Relaxed point defects in La2SnO5 (Pnma)

Each is one defect in a periodic cell, named by the atoms that it adds and removes. Nearby atoms may have rearranged, and its site needn't be the most stable one. Unless it was free, the lattice is the bulk crystal's, which may come from another functional.

W in place of one Sn atom (La32O80Sn15W, charge -1, atomic moments summing to 0.9 μB), loosely relaxed in HSE06:
128
Lattice="7.7286 -7.7924 0 7.7286 7.7924 0 0 0 16.4364" pbc="T T T"
O 8.955 -4.98 0.028
O 1.226 -0.867 0.028
O 6.542 -2.964 0.106
O 6.494 0.972 0.105
O 14.234 0.973 0.081
O 6.542 4.909 0.106
O 4.586 -1.008 0.575
O 12.184 -0.993 0.641
O 12.184 2.938 0.641
O 4.586 2.954 0.575
Sn 4.734 0.973 1.226
Sn 12.515 0.973 1.201
Sn 4.817 -2.938 1.265
La 8.752 -2.925 1.338
Sn 12.545 -2.909 1.265
La 8.752 4.87 1.337
La 8.622 0.973 1.394
La 8.532 -6.82 1.633
O 10.942 -2.971 2.531
O 3.213 -2.877 2.531
O 3.17 0.973 2.532
O 10.902 0.973 2.451
O 8.548 -4.667 2.824
O 8.596 -0.979 2.833
O 6.074 0.972 2.796
O 13.812 0.973 2.821
O 8.596 2.924 2.833
O 8.547 6.613 2.823
O 6.056 -2.966 2.875
O 6.056 4.912 2.875
La 10.648 -0.975 3.971
La 10.648 2.92 3.972
La 6.661 -1.033 4.134
La 6.662 2.978 4.134
La 10.425 -4.888 4.218
La 2.695 -0.96 4.218
La 6.845 -4.915 4.374
La 6.845 6.861 4.375
O 8.558 -6.819 4.482
O 4.711 -1.045 5.377
O 12.489 -0.924 5.39
O 12.49 2.869 5.39
O 4.712 2.99 5.377
O 10.044 -2.659 5.509
O 9.997 0.973 5.542
O 10.045 4.605 5.509
O 7.081 0.973 5.747
O 7.016 -2.841 5.781
O 2.871 0.973 5.789
O 7.016 4.785 5.781
O 8.755 -4.907 6.359
O 1.027 -0.94 6.357
O 6.952 -6.82 6.451
W 1.089 0.973 6.525
La 4.706 -2.966 6.839
La 12.434 -2.882 6.839
La 4.996 0.973 6.836
La 12.243 0.972 6.875
Sn 8.63 -2.893 6.999
Sn 8.63 4.838 6.999
Sn 8.618 0.973 7.085
O 8.332 -0.975 7.719
O 8.333 2.921 7.72
O 10.228 -3.069 8.238
O 1.829 0.972 8.206
O 10.227 5.015 8.238
O 5.033 -1.003 8.283
O 12.533 -0.977 8.322
O 10.258 0.972 8.291
O 5.032 2.948 8.283
O 12.533 2.922 8.322
O 7.094 -3.079 8.727
O 7.094 5.024 8.727
O 6.984 0.973 8.812
Sn 6.795 -1.042 9.376
Sn 6.794 2.987 9.376
Sn 6.666 -5.033 9.536
Sn 14.394 -0.814 9.535
La 2.988 -1.013 9.718
La 10.6 -0.99 9.656
La 10.599 2.935 9.656
La 2.987 2.958 9.718
O 8.329 -1.016 10.728
O 8.328 2.961 10.729
O 8.456 -4.849 10.842
O 8.455 6.794 10.842
O 5.464 -1.017 10.99
O 5.464 2.962 10.99
O 5.408 -4.837 11.144
O 10.752 -2.966 11.096
O 3.023 -2.881 11.096
O 13.135 -1.011 11.143
O 3.058 0.973 11.057
O 10.724 0.973 11.087
La 8.745 -2.936 12.302
La 1.016 0.972 12.266
La 8.748 0.973 12.302
La 8.745 4.881 12.302
La 4.933 0.972 12.416
La 4.874 -2.94 12.505
La 4.874 4.885 12.506
La 12.512 0.973 12.579
O 6.866 -6.82 13.592
O 9.56 -0.94 13.569
O 9.56 2.885 13.569
O 9.332 -4.884 13.742
O 6.892 -2.878 13.66
O 1.604 -0.963 13.742
O 6.874 0.973 13.657
O 6.893 4.822 13.661
O 4.494 -0.96 13.979
O 4.495 2.905 13.979
O 12.346 -1.01 14.073
O 12.346 2.955 14.073
La 6.893 -4.887 15.109
La 6.893 6.833 15.109
La 6.695 -0.975 15.187
La 6.695 2.92 15.188
Sn 10.694 -0.977 15.294
Sn 2.93 -0.95 15.321
Sn 2.93 2.895 15.321
Sn 10.694 2.922 15.294
O 11.018 0.973 15.847
O 3.117 -2.91 15.9
O 10.845 -2.937 15.9
O 3.345 0.973 15.886
O 8.905 -0.916 16.321
O 8.906 2.861 16.321

W in place of one Sn atom (La32O80Sn15W, charge -2), loosely relaxed in HSE06:
128
Lattice="7.7286 -7.7924 0 7.7286 7.7924 0 0 0 16.4364" pbc="T T T"
O 8.963 -4.985 0.057
O 6.546 -2.964 0.112
O 1.235 -0.861 0.057
O 6.495 0.972 0.11
O 14.243 0.973 0.093
O 6.546 4.911 0.114
O 4.584 -1.006 0.587
O 4.586 2.952 0.587
O 12.187 -0.993 0.66
O 12.188 2.939 0.66
Sn 4.733 0.973 1.224
Sn 12.515 0.973 1.197
Sn 4.816 -2.936 1.262
La 8.748 -2.921 1.34
Sn 12.544 -2.91 1.261
La 8.75 4.868 1.339
La 8.619 0.973 1.394
La 8.521 -6.82 1.65
O 10.9 0.974 2.447
O 10.941 -2.976 2.529
O 3.214 -2.872 2.53
O 3.168 0.973 2.527
O 8.533 -4.66 2.821
O 8.591 -0.976 2.828
O 6.079 0.973 2.784
O 13.803 0.973 2.816
O 8.591 2.923 2.827
O 8.533 6.605 2.821
O 6.057 -2.959 2.866
O 6.053 4.907 2.868
La 10.645 -0.976 3.964
La 10.644 2.922 3.966
La 6.659 -1.031 4.132
La 6.657 2.979 4.131
La 10.408 -4.882 4.214
La 2.68 -0.964 4.214
La 6.83 -4.921 4.377
La 6.83 6.866 4.376
O 8.558 -6.82 4.451
O 4.702 -1.035 5.352
O 12.479 -0.931 5.366
O 12.479 2.877 5.366
O 4.701 2.982 5.352
O 10.026 -2.654 5.505
O 9.998 0.973 5.512
O 10.027 4.602 5.505
O 7.079 0.975 5.728
O 7.004 -2.841 5.771
O 2.861 0.973 5.778
O 7.004 4.786 5.771
O 8.736 -4.905 6.31
O 1.006 -0.941 6.311
O 6.933 -6.819 6.402
W 1.077 0.973 6.517
La 4.677 -2.958 6.849
La 12.405 -2.888 6.848
La 4.99 0.974 6.838
La 12.228 0.973 6.881
Sn 8.608 -2.886 7.005
Sn 8.608 4.832 7.004
Sn 8.627 0.973 7.063
O 8.351 -0.956 7.691
O 8.356 2.903 7.694
O 10.19 -3.107 8.242
O 1.807 0.973 8.192
O 10.189 5.056 8.241
O 5.01 -0.976 8.278
O 12.426 -1.009 8.267
O 10.253 0.971 8.285
O 5.01 2.923 8.277
O 12.424 2.955 8.268
O 7.071 -3 8.717
O 7.07 4.945 8.717
O 6.984 0.974 8.812
Sn 6.781 -1.024 9.381
Sn 6.779 2.971 9.382
Sn 6.704 -5.024 9.463
Sn 14.432 -0.822 9.463
La 10.574 -0.989 9.644
La 10.567 2.936 9.639
La 2.982 -1.01 9.757
La 2.982 2.956 9.757
O 8.308 -1.007 10.754
O 8.306 2.954 10.756
O 8.567 -4.826 10.936
O 8.566 6.771 10.938
O 5.462 -0.999 11.005
O 5.46 2.946 11.005
O 5.448 -4.852 11.148
O 3.053 -2.91 11.11
O 10.782 -2.937 11.112
O 13.168 -0.994 11.144
O 3.072 0.973 11.091
O 10.717 0.975 11.097
La 8.782 -2.945 12.328
La 1.021 0.973 12.278
La 8.748 0.973 12.312
La 8.784 4.891 12.331
La 4.919 -2.957 12.483
La 4.924 0.974 12.455
La 4.919 4.903 12.484
La 12.53 0.974 12.552
O 6.868 -6.82 13.621
O 9.56 -0.921 13.607
O 9.562 2.866 13.606
O 6.915 -2.88 13.685
O 6.875 0.974 13.679
O 6.915 4.826 13.685
O 9.332 -4.887 13.794
O 1.604 -0.959 13.794
O 4.499 -0.981 14
O 4.498 2.928 13.999
O 12.35 -1.014 14.087
O 12.35 2.96 14.087
La 6.903 -4.89 15.113
La 6.903 6.836 15.114
La 6.704 -0.979 15.186
La 6.701 2.925 15.188
Sn 2.94 -0.954 15.347
Sn 10.704 -0.97 15.312
Sn 2.939 2.9 15.346
Sn 10.704 2.916 15.312
O 3.117 -2.916 15.924
O 10.848 -2.931 15.924
O 3.364 0.974 15.882
O 11.023 0.973 15.87
O 8.907 -0.914 16.336
O 8.907 2.86 16.335

W in place of one Sn atom (La32O80Sn15W, charge -3, atomic moments summing to 0.8 μB), relaxed in HSE06:
128
Lattice="7.7286 -7.7924 0 7.7286 7.7924 0 0 0 16.4364" pbc="T T T"
O 8.981 -5.005 0.036
O 1.231 -0.831 0.041
O 6.562 -2.937 0.138
O 6.489 0.976 0.089
O 14.24 0.959 0.097
O 6.547 4.912 0.098
O 4.56 -1.011 0.596
O 12.172 -0.994 0.644
O 4.561 2.962 0.573
O 12.208 2.961 0.643
Sn 4.739 0.975 1.193
Sn 12.5 0.984 1.174
Sn 4.819 -2.926 1.276
La 8.795 -2.901 1.296
Sn 12.56 -2.904 1.258
La 8.754 4.874 1.326
La 8.55 0.99 1.426
La 8.482 -6.807 1.653
O 10.877 0.989 2.42
O 3.196 -2.879 2.526
O 10.953 -2.942 2.525
O 3.158 0.991 2.471
O 8.517 -4.609 2.779
O 8.575 -0.978 2.836
O 6.082 0.986 2.769
O 13.781 0.988 2.8
O 8.582 2.946 2.839
O 8.534 6.61 2.809
O 6.003 -2.939 2.912
O 6.059 4.909 2.86
La 10.623 -0.94 3.957
La 10.635 2.924 3.983
La 6.648 -1.011 4.148
La 10.4 -4.864 4.158
La 2.709 -0.934 4.163
La 6.67 3.025 4.176
La 6.827 -4.901 4.349
O 8.532 -6.745 4.38
La 6.847 6.874 4.379
O 12.465 -0.901 5.331
O 4.686 3 5.337
O 4.694 -1.02 5.362
O 12.481 2.848 5.367
O 10.051 -2.627 5.508
O 9.925 1.007 5.535
O 10.036 4.584 5.519
O 7.014 -2.812 5.748
O 2.885 1.035 5.679
O 6.974 4.831 5.746
O 7.04 1.006 5.772
O 1.123 -0.87 6.116
O 8.729 -4.878 6.218
O 6.97 -6.851 6.42
W 1.106 0.993 6.462
La 4.691 -2.98 6.849
La 12.315 -2.872 6.786
La 4.943 1.009 6.837
La 12.228 0.937 6.886
Sn 8.601 -2.899 6.982
Sn 8.674 4.927 7.024
Sn 8.563 1.038 7.129
O 8.397 -0.967 7.719
O 8.204 3.001 7.824
O 1.911 0.984 8.112
O 10.15 -3.188 8.226
O 12.307 -1.052 8.236
O 5.05 -0.97 8.233
O 10.226 1.044 8.275
O 12.536 2.874 8.265
O 5.101 3.016 8.309
O 10.416 4.964 8.266
O 7.038 -3.055 8.675
O 6.991 0.918 8.825
Sn 6.759 -1.074 9.388
Sn 6.68 -5.083 9.454
La 10.443 -1.004 9.543
Sn 6.76 2.866 9.55
Sn 6.885 6.723 9.548
La 10.695 2.893 9.71
La 3.083 -1.031 9.76
La 3.013 2.921 9.778
O 6.735 4.773 10.322
O 8.258 -1.099 10.771
O 8.417 2.736 10.774
O 8.645 6.814 10.82
O 8.607 -4.778 10.937
O 5.39 -1.041 10.96
O 5.365 -4.876 11.087
O 3.058 -2.928 11.148
O 10.88 -2.897 11.066
O 2.996 0.947 11.102
O 10.709 0.861 11.094
O 5.363 2.598 11.065
O 13.465 -0.672 11.266
La 8.635 -6.827 12.198
La 8.716 4.831 12.167
La 5.128 4.925 12.244
La 8.704 0.917 12.304
La 8.907 -2.979 12.394
La 4.969 -2.962 12.467
La 4.748 0.968 12.608
La 12.48 0.954 12.593
O 9.526 -0.923 13.648
O 9.519 2.834 13.591
O 6.846 -6.773 13.676
O 6.978 -2.899 13.679
O 1.585 -0.928 13.741
O 6.811 0.95 13.672
O 6.978 4.818 13.681
O 9.367 -4.949 13.762
O 4.514 -1.098 14.029
O 12.352 -1.08 14.046
O 4.525 3.026 13.983
O 12.342 3.032 14.088
La 6.889 -4.893 15.131
La 6.719 2.938 15.141
La 6.922 6.834 15.066
La 6.74 -0.984 15.168
Sn 2.907 -0.969 15.306
Sn 10.729 -0.972 15.301
Sn 2.957 2.907 15.32
Sn 10.677 2.929 15.277
O 3.45 0.964 15.753
O 11.107 0.988 15.792
O 3.034 -2.917 15.935
O 10.78 -2.927 15.934
O 8.908 2.83 16.342
O 8.933 -0.858 16.352

W in place of one Sn atom (La32O80Sn15W, charge -4), loosely relaxed in HSE06:
128
Lattice="7.7286 -7.7924 0 7.7286 7.7924 0 0 0 16.4364" pbc="T T T"
O 8.983 -5.004 0.036
O 1.23 -0.826 0.038
O 6.56 -2.922 0.141
O 14.23 0.95 0.092
O 6.48 0.977 0.076
O 6.532 4.923 0.072
O 4.547 -1.015 0.594
O 4.557 2.963 0.564
O 12.226 2.973 0.619
O 12.137 -0.984 0.669
Sn 12.553 -2.9 1.243
Sn 4.735 0.973 1.19
Sn 12.49 0.998 1.176
Sn 4.812 -2.923 1.283
La 8.793 -2.889 1.285
La 8.735 4.878 1.324
La 8.531 1.004 1.436
La 8.472 -6.8 1.662
O 10.863 1.026 2.419
O 3.182 -2.892 2.524
O 10.952 -2.941 2.518
O 3.152 1 2.459
O 8.495 -4.575 2.759
O 8.57 -0.97 2.829
O 6.079 0.977 2.757
O 13.772 0.996 2.79
O 8.558 2.96 2.838
O 6.069 4.911 2.824
O 8.54 6.615 2.802
O 5.987 -2.922 2.917
La 10.623 -0.927 3.938
La 10.585 2.95 4.041
La 10.382 -4.856 4.143
La 6.648 -1.002 4.162
La 2.717 -0.944 4.164
La 6.656 3.045 4.199
O 8.517 -6.68 4.331
La 6.809 -4.894 4.342
La 6.838 6.861 4.365
O 12.453 -0.896 5.313
O 4.665 2.992 5.33
O 4.695 -1.022 5.371
O 12.46 2.84 5.365
O 10.055 -2.608 5.502
O 9.909 1 5.535
O 2.882 1.04 5.649
O 10.037 4.613 5.584
O 7.022 -2.807 5.742
O 6.892 4.844 5.683
O 7.027 0.986 5.775
O 1.088 -0.814 5.988
O 8.738 -4.864 6.186
O 6.961 -6.82 6.409
W 1.097 0.999 6.425
La 12.324 -2.879 6.771
La 4.926 1.004 6.835
La 4.69 -2.997 6.878
La 12.215 0.913 6.878
Sn 8.606 -2.899 6.967
Sn 8.558 1.03 7.137
Sn 8.615 4.982 7.134
O 8.411 -0.97 7.718
O 8.162 2.943 7.803
O 1.895 0.943 8.077
O 10.125 -3.214 8.231
O 12.249 -1.071 8.21
O 5.045 -0.943 8.231
O 10.229 1.049 8.286
O 12.617 2.782 8.267
O 5.097 3.007 8.307
O 2.931 -2.947 8.39
O 7.016 -3.039 8.67
O 6.99 0.896 8.867
Sn 6.695 -5.09 9.435
Sn 6.744 -1.08 9.395
La 10.41 -1.02 9.525
Sn 6.78 2.872 9.527
Sn 6.881 6.795 9.592
La 10.773 2.881 9.734
La 3.092 -1.079 9.752
La 3.024 2.917 9.784
O 6.734 4.79 10.296
O 8.242 -1.125 10.786
O 8.439 2.746 10.762
O 8.67 6.8 10.819
O 8.675 -4.772 10.987
O 5.38 -1.052 10.966
O 5.368 -4.894 11.084
O 10.898 -2.889 11.06
O 10.724 0.806 11.113
O 3.006 0.942 11.096
O 5.391 2.6 11.064
O 3.068 -2.943 11.213
O 13.521 -0.695 11.4
La 8.711 4.818 12.141
La 8.639 -6.824 12.191
La 5.143 4.925 12.239
La 8.702 0.911 12.279
La 8.941 -2.981 12.414
La 4.994 -2.97 12.467
La 12.468 0.939 12.635
La 4.752 0.964 12.59
O 9.515 2.809 13.59
O 6.854 -6.748 13.684
O 7.001 -2.9 13.691
O 1.58 -0.909 13.745
O 9.538 -0.905 13.653
O 6.815 0.944 13.659
O 6.993 4.805 13.679
O 9.378 -4.955 13.774
O 4.517 -1.1 14.028
O 4.528 3.02 13.981
O 12.359 -1.085 14.075
O 12.341 3.043 14.088
La 6.945 6.839 15.042
La 6.887 -4.891 15.142
La 6.724 2.937 15.125
La 6.744 -0.979 15.161
Sn 2.907 -0.968 15.304
Sn 10.73 -0.962 15.312
Sn 2.964 2.904 15.327
Sn 10.672 2.934 15.272
O 3.454 0.96 15.755
O 11.12 0.999 15.785
O 3.017 -2.916 15.927
O 10.778 -2.924 15.934
O 8.931 -0.84 16.349
O 8.903 2.831 16.34

W in place of one Sn atom (La32O80Sn15W, charge +1, atomic moments summing to 1 μB), relaxed in HSE06:
128
Lattice="7.7286 -7.7924 0 7.7286 7.7924 0 0 0 16.4364" pbc="T T T"
O 14.25 0.974 0.049
O 6.52 -2.928 0.059
O 6.519 0.974 0.062
O 6.521 4.874 0.059
O 4.524 -0.974 0.571
O 12.234 -0.975 0.575
O 4.525 2.92 0.569
O 12.232 2.921 0.574
Sn 4.777 -2.926 1.177
Sn 12.506 -2.921 1.177
Sn 4.774 0.973 1.185
Sn 12.51 0.974 1.174
La 8.656 0.974 1.349
La 8.652 -6.82 1.356
La 8.647 -2.921 1.354
La 8.647 4.867 1.355
O 3.181 -2.914 2.478
O 10.91 -2.936 2.477
O 3.182 0.973 2.492
O 10.91 0.975 2.465
O 8.567 -4.868 2.842
O 6.046 -2.925 2.807
O 8.565 -0.974 2.835
O 6.054 0.972 2.804
O 13.783 0.976 2.799
O 8.565 2.92 2.836
O 6.046 4.873 2.808
O 8.57 6.814 2.842
La 10.567 -4.84 4.006
La 2.842 -1.005 4.003
La 10.567 -0.956 4.019
La 10.564 2.9 4.024
La 6.7 -4.875 4.199
La 6.693 -0.976 4.187
La 14.431 -0.97 4.197
La 6.692 2.918 4.185
O 9.943 -2.893 5.436
O 4.69 -0.958 5.39
O 12.435 -0.949 5.404
O 9.915 0.969 5.428
O 4.689 2.904 5.392
O 12.433 2.893 5.405
O 9.949 4.842 5.442
O 2.141 0.969 5.491
O 7.108 -6.818 5.751
O 7.042 -2.923 5.768
O 7.057 0.972 5.755
O 7.046 4.871 5.765
La 4.732 -2.93 6.829
La 12.467 -2.916 6.832
La 4.855 0.971 6.894
La 12.539 0.972 6.889
W 8.689 -6.82 6.994
Sn 8.636 -2.918 7.04
Sn 8.647 0.973 7.049
Sn 8.637 4.865 7.043
O 8.491 -4.991 7.391
O 8.48 6.938 7.401
O 8.374 -0.971 7.681
O 8.376 2.916 7.681
O 2.683 0.97 8.134
O 10.347 -2.961 8.174
O 10.39 0.974 8.166
O 10.345 4.907 8.18
O 5.049 -4.856 8.311
O 5.093 -1.035 8.267
O 12.777 -0.988 8.313
O 5.093 2.977 8.268
O 7.068 -6.818 8.75
O 7.163 -3.006 8.765
O 7.016 0.973 8.777
O 7.156 4.95 8.762
Sn 6.827 -1.004 9.375
Sn 6.828 2.948 9.376
Sn 6.745 -4.898 9.471
Sn 14.477 -0.948 9.468
La 2.987 -0.967 9.604
La 10.636 -0.98 9.589
La 2.982 2.913 9.597
La 10.644 2.924 9.596
O 8.402 -4.908 10.655
O 8.394 -0.982 10.687
O 8.398 2.924 10.686
O 8.405 6.855 10.654
O 5.523 -1.003 10.989
O 10.752 0.969 11.047
O 5.528 2.949 10.992
O 5.506 -4.876 11.068
O 3.02 -2.911 11.058
O 10.745 -2.936 11.053
O 13.24 -0.972 11.069
O 3.051 0.977 11.061
La 8.747 -2.923 12.245
La 8.747 4.869 12.242
La 1.05 0.975 12.264
La 8.771 0.972 12.263
La 4.931 0.974 12.394
La 4.864 4.858 12.447
La 4.867 -2.912 12.451
La 12.586 0.971 12.474
O 6.892 -6.819 13.587
O 9.388 -4.862 13.645
O 6.883 -2.91 13.599
O 1.661 -0.983 13.64
O 9.426 -0.985 13.62
O 6.902 0.972 13.607
O 9.425 2.929 13.619
O 6.882 4.857 13.596
O 4.531 -0.951 13.967
O 12.28 -0.981 13.99
O 4.531 2.898 13.967
O 12.281 2.926 13.989
La 6.815 -4.869 15.071
La 6.78 -0.972 15.091
La 6.784 2.918 15.087
La 6.812 6.815 15.072
Sn 2.94 -0.97 15.266
Sn 10.674 -0.979 15.269
Sn 2.942 2.916 15.268
Sn 10.675 2.925 15.268
O 3.208 -2.917 15.869
O 10.938 -2.929 15.871
O 3.186 0.973 15.894
O 10.924 0.973 15.863
O 8.927 -4.87 16.384
O 1.196 -0.976 16.382
O 8.92 -0.98 16.368
O 8.921 2.926 16.368
